Relaxed surfaces of Hf6BiN2 (C2221)

Miller indices refer to the conventional cell with roughly a = 5.4 Å, b = 22.6 Å, c = 5.3 Å. A slab's termination, or an adsorbate's site, needn't be the most stable one. Unless it was free, the lattice is the bulk crystal's, which may come from another functional.

A (010) slab (2 Bi, 12 Hf and 4 N atoms), relaxed in r2SCAN:
18
Lattice="5.2642 0 0 0 5.42 0 0 0 26.2319" pbc="T T F"
Bi 2.724 1.205 7.605
Hf 0.103 1.611 9.089
Hf 2.469 3.88 9.079
N 1.305 2.717 10.563
Hf 2.812 1.037 10.767
Hf 5.081 4.359 10.751
N 3.938 0.009 12.347
Hf 0.166 1.669 12.282
Hf 2.458 3.751 12.284
N 1.306 2.701 13.884
Hf 5.09 4.379 13.948
Hf 2.798 1.041 13.95
Hf 0.18 1.673 15.465
Hf 2.449 3.771 15.481
N 3.937 5.413 15.669
Hf 2.735 1.099 17.143
Hf 5.101 4.25 17.153
Bi 0.092 1.505 18.627

A (131) slab (8 Bi, 48 Hf and 16 N atoms), relaxed in r2SCAN with the first 29 atoms held:
72
Lattice="7.5557 0 0 1.7237 12.5794 0 0 0 29.3222" pbc="T T F"
N 1.137 1.347 12.282
Hf 5.002 4.835 12.296
Hf 6.581 10.278 12.368
Hf 3.029 10.126 12.669
Hf 2.685 2.845 12.877
N 4.915 2.73 12.98
Hf 7.146 2.716 13.133
Bi 8.503 7.962 13.357
Hf 4.817 0.598 13.641
Bi 4.995 7.844 13.591
N 1.137 4.32 13.781
Hf 1.345 0.295 14.243
Hf 2.854 5.653 14.333
Hf 6.976 5.556 14.525
Hf 8.304 10.882 14.828
N 2.971 10.636 14.852
Hf 4.829 3.432 15.079
Hf 5.194 10.763 15.064
Hf 1.334 3.135 15.668
Hf 2.914 8.577 15.739
N 6.749 12.226 15.654
Hf 6.917 8.425 16.04
Hf 6.573 1.145 16.249
N 1.247 1.03 16.351
Hf 3.478 1.016 16.505
Bi 4.835 6.262 16.728
Bi 1.327 6.144 16.962
Hf 2.873 11.477 17.013
N 5.025 2.62 17.153
Hf 1.063 3.533 7.735
N 1.006 1.427 8.204
Hf 6.358 1.677 8.259
Hf 3.226 1.597 8.481
N 4.775 3.043 8.894
Hf 1.06 6.471 9.002
Hf 2.658 12.028 9.012
Hf 6.737 11.86 9.391
Hf 6.31 4.48 9.578
N 0.989 4.421 9.654
Hf 3.262 4.403 9.746
Bi 8.621 9.437 9.918
Bi 4.641 9.732 9.903
N 4.792 5.938 10.344
Hf 0.942 2.329 10.378
Hf 5.002 2 10.927
Hf 6.425 7.32 10.86
Hf 3.182 7.231 11
Hf 4.41 12.563 11.44
N 6.646 12.351 11.504
Hf 0.955 5.164 11.715
Hf 8.868 12.461 11.688
Hf 6.945 11.145 17.577
Hf 6.716 3.979 17.788
Hf 3.294 3.852 17.939
N 6.887 8.919 18.201
Hf 4.606 9.165 18.301
Hf 1.152 1.745 18.421
Hf 1.574 9.085 18.504
Hf 5.171 1.435 19.029
N 3.088 10.53 19.089
Hf 6.802 6.88 19.173
Hf 3.266 6.583 19.307
N 6.87 11.894 19.638
Hf 4.608 11.999 19.613
Hf 9.098 11.926 19.787
Bi 1.175 4.537 20.228
Hf 6.805 9.815 20.214
N 1.34 0.842 20.506
Bi 5.12 4.38 20.503
Hf 2.974 2.175 20.955
Hf 7.162 2.081 21.101
Hf 5.068 0.007 21.657

A (132) slab (10 Bi, 60 Hf and 20 N atoms), relaxed in r2SCAN with the first 36 atoms held:
90
Lattice="12.0507 0 0 4.7374 11.78 0 0 0 27.1361" pbc="T T F"
Hf 5.58 5.875 11.448
N 5.174 11.003 11.407
Hf 12.04 4.209 11.643
Hf 8.096 0.811 11.657
N 13.637 5.773 11.819
Hf 15.062 7.605 11.891
Hf 7.326 10.976 12.015
Hf 9.643 6.07 12.064
Bi 5.649 2.702 12.256
N 5.174 7.828 12.411
Hf 12.003 1.093 12.548
Hf 12.742 9.62 12.751
Hf 3.184 4.595 12.864
Hf 7.337 7.944 12.965
N 8.762 9.662 13.073
Bi 9.575 3.009 13.228
Hf 10.197 11.346 13.183
Hf 4.781 9.813 13.361
Hf 12.755 6.589 13.706
N 12.349 11.717 13.665
Hf 3.221 1.525 13.914
Hf 7.165 4.923 13.9
N 8.762 6.487 14.077
Hf 10.186 8.319 14.149
Hf 4.768 6.784 14.322
Hf 14.501 11.69 14.273
Bi 12.824 3.415 14.514
N 12.349 8.542 14.669
Hf 7.128 1.807 14.805
Hf 7.867 10.334 15.009
Hf 10.359 5.309 15.121
Hf 14.512 8.658 15.223
N 15.937 10.376 15.33
Hf 0.584 0.279 15.441
Bi 4.699 3.723 15.486
Hf 11.956 10.526 15.618
Hf 4.744 9.599 7.827
Hf 14.448 11.499 8.201
Hf 10.504 8.307 8.436
N 6.369 8.184 8.512
Bi 7.069 1.476 8.605
Hf 4.86 6.655 8.743
Hf 7.797 9.806 8.684
Hf 14.247 8.463 8.824
N 9.941 10.199 9.183
Hf 10.525 5.214 9.281
Hf 0.845 0.044 9.445
Hf 5.039 3.596 9.401
N 6.408 5.153 9.471
Hf 7.841 6.868 9.545
Bi 10.592 2.114 9.796
Hf 2.296 5.301 9.815
Hf 12.13 10.32 9.843
N 10.072 7.115 10.128
Hf 4.767 0.279 10.219
Hf 8.023 3.907 10.419
Hf 5.618 8.903 10.585
Bi 2.419 2.295 10.748
Hf 12.203 7.254 10.799
N 13.621 8.956 10.842
Hf 15.069 10.61 10.916
Hf 9.585 9.043 11.152
N 2.737 0.659 15.938
Hf 7.958 7.305 15.988
Hf 10.391 2.251 16.338
Hf 2.327 5.61 16.252
N 3.88 7.199 16.326
Hf 5.336 8.972 16.296
Hf 11.94 7.471 16.517
Hf 4.894 0.597 16.69
N 7.465 9.268 16.902
Bi 7.972 4.161 16.971
Hf 2.295 2.482 17.156
Hf 5.541 6.048 17.342
Hf 15.365 11.085 17.454
Hf 9.659 9.385 17.554
Hf 7.728 0.965 17.667
N 11.147 11.042 17.749
Hf 7.007 11.2 17.732
N 9.76 1.115 17.849
Bi 11.87 4.406 17.829
Hf 5.316 3.083 18.232
Hf 15.199 7.969 18.319
Hf 9.544 6.437 18.385
Hf 12.592 9.598 18.481
N 11.121 7.935 18.625
Hf 7.033 8.243 18.726
N 14.563 9.833 18.821
Bi 3.314 5.02 19.337
Hf 12.626 6.682 19.379

A (221) slab (10 Bi, 60 Hf and 20 N atoms), relaxed in r2SCAN with the first 34 atoms held:
90
Lattice="11.5542 0 0 1.2713 11.7732 0 0 0 26.9994" pbc="T T F"
Hf 7.345 3.262 11.344
Hf 9.613 8.872 11.493
Hf 6.03 6.066 11.615
N 7.943 7.381 11.627
N 2.34 4.384 11.733
Bi 10.557 2.857 11.844
Hf 8.136 11.544 11.823
Hf 1.212 8.607 12.212
N 5.577 4.035 12.432
Hf 9.071 5.587 12.365
Hf 2.147 2.328 12.592
Bi 11.28 11.261 12.695
Hf 0.67 5.171 13.007
Hf 4.253 8.294 13.044
N 3.435 0.665 13.285
Hf 5.233 1.992 13.272
Hf 2.938 11.104 13.318
Hf 3.779 4.82 13.502
Hf 7.345 7.969 13.7
Hf 8.342 1.806 13.849
N 6.672 0.315 13.983
Hf 6.03 10.774 13.971
N 2.34 9.092 14.089
Hf 6.864 4.478 14.179
Bi 10.557 7.565 14.2
Hf 11.495 1.542 14.568
Hf 9.071 10.295 14.721
N 5.577 8.742 14.788
Hf 2.147 7.036 14.948
Bi 10.009 4.196 15.051
Hf 2.982 1.229 15.4
Hf 12.224 9.878 15.363
N 3.435 5.372 15.641
Hf 5.233 6.699 15.628
Bi 11.505 2.081 7.851
Hf 2.419 11.125 7.866
Hf 3.527 4.923 8.115
Hf 5.465 10.728 8.44
N 4.796 3.123 8.456
Hf 1.955 7.491 8.484
Hf 3.079 1.791 8.576
Hf 6.482 4.447 8.757
Hf 5.011 7.379 8.828
Hf 8.559 10.319 9.067
N 7.871 2.755 9.187
Hf 9.542 4.024 9.195
Hf 6.034 1.432 9.269
Bi 11.665 9.903 9.276
Hf 8.189 6.925 9.513
N 3.676 11.521 9.452
Hf 9.042 0.968 9.833
Hf 1.314 3.977 9.848
N 6.842 11.127 10.055
Bi 11.215 6.48 10.213
Hf 3.418 9.421 10.323
Hf 0.663 0.511 10.605
Hf 4.26 3.537 10.741
Hf 2.987 6.393 10.95
N 4.738 7.744 10.954
Hf 6.51 9.081 10.974
Hf 3.802 0.165 11.146
Hf 1.674 4.015 15.595
Hf 3.783 9.559 15.827
Hf 6.076 0.874 16.051
Hf 4.786 3.657 16.249
Hf 8.295 6.522 16.237
N 1.092 1.99 16.413
N 6.63 5.03 16.36
Hf 6.867 9.23 16.457
Bi 9.315 0.592 16.736
N 4.286 1.639 17.115
Hf 7.776 3.203 17.075
Hf 11.432 6.171 17.055
Hf 2.192 11.734 17.363
Bi 10.166 9.018 17.48
Hf 11.082 2.953 17.664
Hf 2.92 5.592 17.827
Hf 1.715 8.69 17.923
Hf 5.217 11.372 17.955
Hf 2.499 2.404 18.079
N 3.417 9.999 18.192
N 1.32 6.75 18.315
Hf 6.179 5.449 18.474
Hf 8.206 11.175 18.473
Hf 4.879 8.405 18.558
N 6.685 9.664 18.716
Hf 5.517 2.121 18.794
N 4.473 6.439 18.81
Hf 7.952 7.923 18.989
Bi 9.247 5.085 19.085

A (151) slab (8 Bi, 48 Hf and 16 N atoms), relaxed in r2SCAN with the first 27 atoms held:
72
Lattice="7.5557 0 0 -2.1644 14.6724 0 0 0 26.0468" pbc="T T F"
N 4.805 4.433 10.866
Hf 2.693 10.556 10.859
Hf -0.86 10.339 11.117
Bi 4.615 8.075 11.29
Bi 1.107 7.906 11.49
N -1.027 14.126 11.614
Hf 6.522 5.603 11.71
Hf 0.941 3.27 11.925
Hf 3.088 5.465 11.874
Hf 5.002 2.846 12.43
Hf 2.685 0.775 12.538
N 4.915 0.64 12.611
Hf 7.146 0.591 12.757
Hf 2.653 13.085 12.765
Hf -0.819 12.651 13.281
N -0.917 10.334 13.359
Hf 4.416 10.578 13.393
Hf 1.306 10.409 13.595
N 1.137 2.003 13.757
Hf -0.974 8.126 13.75
Hf 3.029 7.909 14.008
Bi 0.947 5.645 14.181
Bi 4.995 5.477 14.381
N 2.861 11.697 14.505
Hf 2.854 3.174 14.6
Hf 4.829 0.841 14.815
Hf 6.976 3.035 14.765
N 1.002 0.454 7.635
Hf 1.069 2.578 7.661
Hf 6.345 0.651 7.751
Hf 3.224 0.524 7.97
Hf -1.244 13.014 8.001
Hf 2.857 12.746 8.332
N 0.955 7.079 8.382
Bi 4.761 10.387 8.444
Bi 0.757 10.587 8.376
N 4.775 1.803 8.722
Hf 2.684 7.995 8.869
Hf -0.805 7.855 8.977
Hf 4.61 5.614 9.104
Hf 1.091 5.286 9.462
N 0.988 3.044 9.71
Hf 6.32 3.086 9.657
Hf 3.248 2.971 9.83
Hf 0.929 0.817 9.971
Hf 5.015 0.376 10.454
N 2.755 12.769 10.51
Hf 0.522 12.993 10.478
Hf 4.978 12.827 10.713
Hf 1.326 0.429 15.365
Hf 4.415 13.016 15.428
N -0.922 12.89 15.503
Hf -1.019 10.686 15.595
Hf 1.303 12.822 15.656
Hf 3.064 10.232 16.099
N 3.01 7.9 16.224
Hf 0.735 8.116 16.356
Hf 5.248 7.994 16.497
N 2.844 14.203 16.603
Hf 2.919 5.685 16.7
Hf -0.606 5.36 16.759
Bi 4.853 3.179 17.119
Bi 1.253 2.957 17.413
N -0.78 9.293 17.387
Hf 6.64 0.723 17.478
Hf 3.402 0.579 17.608
Hf -1.037 13.039 17.704
Hf 0.81 10.584 18.087
Hf 3.091 12.701 18.185
Hf 2.934 8.374 18.343
Hf 5.204 10.371 18.338
N 3.006 10.534 18.511

A (121) slab (12 Bi, 72 Hf and 24 N atoms), relaxed in r2SCAN with the first 47 atoms held:
108
Lattice="7.5557 0 0 -0.2204 23.6994 0 0 0 27.9081" pbc="T T F"
Hf 3.029 11.227 11.701
N 2.861 18.091 11.839
Hf 2.692 1.035 11.942
N 4.915 0.795 12
Hf 5.002 5.938 12.085
Hf 7.138 0.951 12.192
Hf 6.541 14.387 12.23
Hf 4.578 19.489 12.195
Hf 1.144 19.42 12.399
N 1.137 2.483 12.567
Bi 0.947 9.184 12.69
Hf 2.685 4.051 12.943
Bi 4.995 9.1 12.938
Hf 3.069 14.172 12.869
N 4.915 3.952 13.061
Hf 7.146 3.959 13.215
Hf 6.552 17.396 13.249
Hf 4.637 22.583 13.171
Hf 1.085 22.475 13.491
N 1.137 5.639 13.629
Hf 0.748 12.283 13.731
N 2.971 12.043 13.79
Hf 3.058 17.186 13.875
Hf 4.817 1.935 14.02
Hf 2.854 7.037 13.985
Hf 5.194 12.199 13.981
Hf 6.976 6.969 14.189
N 6.749 13.731 14.357
Bi 6.559 20.432 14.48
Hf 1.345 1.72 14.659
Hf 0.741 15.298 14.733
Bi 3.051 20.348 14.728
N 2.971 15.2 14.851
Hf 4.829 4.945 15.039
Hf 2.914 10.131 14.961
Hf 5.202 15.207 15.004
Hf 6.917 10.024 15.281
N 6.749 16.887 15.418
Hf 6.36 23.531 15.521
N 1.027 23.291 15.579
Hf 1.334 4.734 15.664
Hf 2.873 13.183 15.809
Hf 0.91 18.285 15.775
Hf 3.25 23.447 15.771
Hf 5.032 18.217 15.979
N 5.025 1.279 16.147
Bi 4.835 7.98 16.269
Hf 1.064 4.006 7.759
N 1.01 1.991 8.523
Hf 6.364 2.239 8.545
Hf 6.781 12.368 8.481
Hf 1.062 7.098 8.583
Hf 3.231 2.199 8.771
N 4.783 3.687 8.98
Bi 1.121 10.18 9.053
Bi 4.596 10.554 9.101
Hf 6.318 5.211 9.443
Hf 6.711 15.286 9.449
N 0.996 5.163 9.533
Hf 0.967 0.151 9.611
Hf 3.268 5.162 9.622
Hf 4.986 0.019 9.995
N 4.797 6.763 9.996
Hf 4.414 13.558 10.201
Hf 6.433 8.212 10.288
N 6.629 13.244 10.347
Hf 1.334 13.49 10.43
Hf 6.694 18.349 10.394
Hf 0.944 3.196 10.545
Hf 3.186 8.148 10.454
N 2.847 15.004 10.683
Bi 2.7 21.671 10.839
Bi 6.703 21.449 10.889
Hf 5.005 2.935 11.136
Hf 4.378 16.503 11.22
N 6.611 16.406 11.298
Hf 6.657 11.304 11.383
Hf 1.336 16.455 11.418
Hf 0.965 6.188 11.465
Hf 6.966 12.972 16.407
Hf 6.554 2.82 16.514
N 1.27 2.728 16.59
Hf 3.499 2.739 16.727
Bi 1.331 7.868 16.695
Hf 2.881 16.196 16.794
Hf 0.958 21.367 16.786
Hf 4.994 21.131 16.957
N 5.023 4.334 17.232
N 6.896 10.891 17.272
Hf 4.631 11.134 17.332
Hf 1.177 0.741 17.434
Hf 6.905 15.995 17.44
Hf 6.685 5.752 17.496
Hf 1.537 11.042 17.603
Hf 3.359 5.62 17.699
N 3.1 12.482 18.034
Bi 2.909 19.212 18.153
N 6.881 13.991 18.337
Hf 4.613 14.071 18.305
Hf 6.701 9.074 18.401
Bi 6.859 19.103 18.446
Hf 1.182 3.707 18.483
Hf 1.557 14.018 18.489
N 3.073 15.601 18.988
Hf 6.803 12.016 19.182
Hf 4.704 16.988 19.238
Hf 1.351 16.916 19.397
Hf 6.798 14.944 20.243

A (152) slab (10 Bi, 60 Hf and 20 N atoms), relaxed in r2SCAN with the first 39 atoms held:
90
Lattice="12.0507 0 0 -0.1382 12.6962 0 0 0 27.4427" pbc="T T F"
Hf 3.184 6.149 11.564
Hf 2.589 0.685 11.689
Hf 12.003 2.646 11.876
Hf 0.705 8.261 12.039
Bi 9.575 4.653 12.205
Hf 10.186 10.042 12.167
N 8.762 8.227 12.422
Hf 7.165 6.656 12.526
Hf 4.768 8.562 12.61
N 0.299 10.354 12.639
Hf 7.867 12.178 12.655
Hf 5.46 1.257 12.773
N 3.886 12.277 12.964
Hf 3.221 3.315 13.144
N 7.612 1.708 13.181
Hf 2.461 10.567 13.163
Hf -0.094 12.476 13.22
Bi 0.773 5.282 13.398
Hf 10.359 7.253 13.659
Hf 9.764 1.789 13.784
Hf 7.128 3.75 13.971
Hf 7.88 9.365 14.133
Bi 4.699 5.757 14.3
Hf 5.311 11.146 14.262
N 3.886 9.331 14.516
Hf 2.289 7.76 14.621
Hf 3.129 0.585 14.749
Hf 11.943 9.666 14.705
N 7.474 11.458 14.734
Hf 0.584 2.36 14.868
N 11.199 0.685 15.058
Hf 10.396 4.419 15.239
Hf 7.219 0.883 15.315
N 2.736 2.812 15.276
Hf 9.637 11.671 15.258
Bi 7.949 6.385 15.492
Hf 5.483 8.357 15.754
Hf 4.888 2.893 15.878
Hf 2.252 4.854 16.065
Hf 9.785 0.475 7.838
Hf -0.094 11.259 7.818
Hf 2.94 11.626 8.649
Hf 5.631 10.133 8.655
N 1.509 9.984 8.76
Hf 0.832 1.068 9.05
Hf 9.393 10.352 9.008
N 5.088 12.166 9.045
Bi 10.47 3.059 9.076
Hf 0.003 8.509 9.265
Hf 7.26 12.346 9.691
Hf 4.813 1.443 9.766
Bi 2.389 3.478 10.039
Hf 5.64 7.203 10.036
Hf 2.97 8.862 10.003
N 1.518 7.148 10.261
Hf 0.074 5.577 10.399
Hf 9.458 7.378 10.539
N 5.198 9.233 10.524
Hf 10.325 0.145 10.686
Hf 0.744 11.079 10.654
N 8.762 11.179 10.909
N 0.426 0.581 11.121
Hf 8.063 2.24 11.053
Bi 5.708 4.217 11.08
Hf 7.332 9.502 11.147
Hf 4.71 11.319 11.192
Hf 3.062 10.477 16.249
Hf 0.472 12.188 16.243
Bi 11.806 6.915 16.435
N 11.047 10.461 16.614
Hf 7.058 10.733 16.715
N 2.592 12.583 16.802
Hf 7.722 3.437 16.906
Hf 9.507 8.926 16.869
Hf 10.605 1.783 16.986
N 9.757 3.625 16.984
Hf 5.414 5.659 17.141
N 6.42 1.766 17.289
Hf 2.3 1.939 17.262
Hf 4.92 0.119 17.413
Bi 3.093 7.569 17.75
Hf 0.64 9.493 17.8
Hf 7.856 0.455 18.263
Hf 10.47 11.606 18.454
N 9.831 0.77 18.579
Bi 6.973 7.793 18.659
Hf 4.709 10.025 18.722
N 6.273 11.54 18.724
Hf 2.114 11.866 18.771
Hf 7.879 10.323 19.489

A (001) slab (4 Bi, 24 Hf and 8 N atoms), relaxed in r2SCAN with the first 16 atoms held:
36
Lattice="5.42 0 0 2.71 11.2319 0 0 0 25.5284" pbc="T T F"
Hf 3.72 4.785 11.313
Hf 3.734 7.962 11.31
Bi 1.167 0 11.448
Hf 3.867 1.622 11.406
Hf 6.577 9.61 11.491
Hf 1.024 3.27 11.586
Hf 6.43 6.447 11.583
N 5.42 4.841 12.764
N 5.42 8.171 12.764
Hf 4.396 3.27 13.942
Hf 4.41 6.447 13.945
Hf 4.263 9.61 14.038
Bi 4.253 0 14.08
Hf 1.553 1.622 14.123
Hf 1.7 4.785 14.215
Hf 7.106 7.962 14.218
N 5.316 8.123 7.91
Bi 4.313 0.104 8.424
Hf 4.39 6.473 8.648
Hf 4.449 3.228 8.739
Hf 4.405 9.61 8.808
Hf 1.676 1.706 8.941
Hf 1.756 4.738 8.982
Hf 7.101 7.916 8.961
N 2.764 3.091 10.178
N 2.706 6.37 10.167
N 2.662 3.053 15.339
N 2.721 6.386 15.381
Hf 3.803 1.642 16.549
Hf 3.674 7.987 16.539
Hf 3.696 4.728 16.562
Hf 6.474 9.663 16.597
Hf 6.396 6.444 16.835
Hf 0.968 3.256 16.932
Bi 3.822 11.196 17.113
N 5.439 4.86 17.649

A (112) slab (10 Bi, 60 Hf and 20 N atoms), relaxed in r2SCAN with the first 30 atoms held:
90
Lattice="11.5542 0 0 2.5425 11.7794 0 0 0 26.6103" pbc="T T F"
N 9.215 7.116 11.219
Hf 4.69 9.561 11.314
Hf 8.136 3.263 11.518
Hf 7.775 8.884 11.655
N 4.882 11.721 11.86
Bi 11.28 2.514 12.046
Hf 10.884 8.389 12.006
N 8.119 11.022 12.209
Hf 2.484 7.747 12.422
Hf 2.938 2.014 12.45
Hf 6.03 1.358 12.775
Hf 5.524 6.997 12.9
Hf 9.071 0.525 13.087
N 4.706 3.101 13.224
Hf 8.616 6.343 13.23
Bi 11.828 5.72 13.387
Hf 3.212 11.586 13.351
Hf 6.321 11.009 13.536
N 7.943 2.402 13.573
Hf 3.418 4.848 13.669
Hf 9.407 10.329 13.873
Hf 6.504 4.171 14.01
N 3.611 7.008 14.215
Hf 9.613 3.676 14.361
Bi 12.552 9.58 14.401
N 6.848 6.309 14.564
Hf 1.212 3.033 14.777
Hf 4.21 9.08 14.805
Hf 7.301 8.424 15.13
Hf 4.253 2.283 15.255
N 8.065 8.745 7.894
Hf 2.389 5.109 8.004
Hf 5.46 11.239 8.03
Bi 11.8 3.122 8.346
Hf 5.466 4.698 8.346
Hf 8.513 10.677 8.271
N 4.698 0.684 8.396
Hf 8.594 4.046 8.613
Hf 11.55 10.051 8.593
Hf 6.258 8.353 8.732
N 7.887 0.047 8.783
Hf 3.124 9.375 8.784
Hf 3.481 2.403 8.897
Hf 9.421 7.823 9.079
Hf 6.506 1.797 9.2
Hf 9.531 1.314 9.546
Bi 12.517 7.233 9.479
N 3.629 4.622 9.579
N 6.846 3.986 9.842
Hf 1.215 0.591 10.03
Hf 4.169 6.712 10.201
Hf 7.307 6.06 10.524
Hf 6.811 11.771 10.609
Hf 10.34 5.207 10.685
N 5.967 7.818 10.876
Hf 9.875 11.072 10.91
Hf 1.916 4.448 10.956
Bi 13.063 10.465 11.102
Hf 5.055 3.881 11.167
Hf 10.36 7.603 15.522
Hf 7.371 1.701 15.611
N 5.993 10.152 15.569
Bi 10.556 1.04 15.722
Hf 1.95 6.877 15.735
Hf 5.026 6.235 15.833
Hf 2.172 0.149 15.914
N 9.209 9.453 15.934
Hf 8.13 5.598 16.147
Hf 7.833 11.256 16.261
N 2.362 2.286 16.528
Hf 10.918 10.826 16.73
N 5.565 1.582 16.938
Bi 11.355 4.826 16.873
Hf 3.005 4.353 17.291
Hf 2.513 10.338 17.43
Hf 6.026 3.745 17.577
Hf 5.613 9.706 17.705
Hf 9.043 3.006 17.78
Hf 0.707 2.009 17.986
Hf 8.78 8.853 17.962
Hf 3.745 1.52 18.077
N 4.736 5.53 18.075
Hf 3.483 7.35 18.235
N 7.885 4.9 18.314
Bi 11.869 8.228 18.272
Hf 6.563 6.679 18.363
Hf 6.906 0.89 18.48
N 3.818 9.315 18.542
Hf 9.515 6.053 18.839
Bi 9.829 0.518 19.375

A (100) slab (8 Bi, 48 Hf and 16 N atoms), relaxed in r2SCAN:
72
Lattice="5.2642 0 0 0 22.4638 0 0 0 25.8401" pbc="T T F"
N 3.649 14.391 7.98
Bi 2.572 22.364 8.205
Hf 2.711 2.933 8.368
Hf 2.707 6.64 8.392
Hf 2.614 16.06 8.433
Hf 2.644 19.346 8.53
N 1.972 4.756 8.637
Bi 0.048 11.165 8.671
Hf 2.672 9.652 8.934
Hf 2.727 12.877 8.853
Hf 0.138 1.593 9.244
Hf 0.011 4.691 9.227
Hf 0.005 7.946 9.235
Hf 0.068 14.622 9.192
Hf 0.054 17.772 9.33
Hf 5.127 20.858 9.259
N 3.893 3.024 10.107
N 3.956 6.342 10.103
N 1.29 16.186 10.204
N 1.31 19.419 10.192
Hf 2.622 4.75 11.018
Hf 2.589 1.601 11.23
Hf 2.738 7.916 11.233
Hf 2.559 17.724 11.191
Hf 2.423 14.574 11.266
Hf 2.599 20.864 11.29
Bi 2.584 11.246 11.497
Hf 0.039 9.574 11.706
Hf 5.122 12.906 11.673
Bi 5.23 -0.001 11.835
Hf 0.013 3.243 11.938
Hf 0.035 6.387 11.937
Hf 5.147 16.079 11.983
Hf 5.164 19.223 12.025
N 1.305 4.798 12.867
N 1.28 8.112 12.925
N 3.912 14.352 12.915
N 3.937 17.666 12.973
Hf 2.532 3.241 13.816
Hf 2.515 6.385 13.857
Hf 2.667 16.076 13.903
Hf 2.645 19.221 13.902
Bi 2.598 0.001 14.005
Hf 2.671 12.89 14.134
Hf 2.49 9.558 14.167
Bi 5.216 11.218 14.343
Hf 5.231 1.599 14.55
Hf 5.191 4.739 14.649
Hf 5.055 7.89 14.574
Hf 0.105 14.548 14.607
Hf 5.221 20.863 14.61
Hf 5.254 17.714 14.822
N 3.942 3.045 15.648
N 3.922 6.278 15.636
N 1.324 16.122 15.737
N 1.261 19.44 15.733
Hf 2.686 4.692 16.51
Hf 2.495 1.606 16.581
Hf 2.7 7.841 16.648
Hf 2.637 14.518 16.606
Hf 2.643 17.773 16.613
Hf 2.77 20.87 16.596
Hf 0.04 12.812 16.906
Hf 0.095 9.587 16.987
Bi 2.68 11.299 17.169
N 4.604 17.707 17.203
Hf 0.012 3.118 17.31
Hf 5.246 6.404 17.407
Hf 0.075 15.823 17.448
Hf 0.079 19.531 17.472
Bi 5.204 0.1 17.635
N 1.017 8.073 17.86
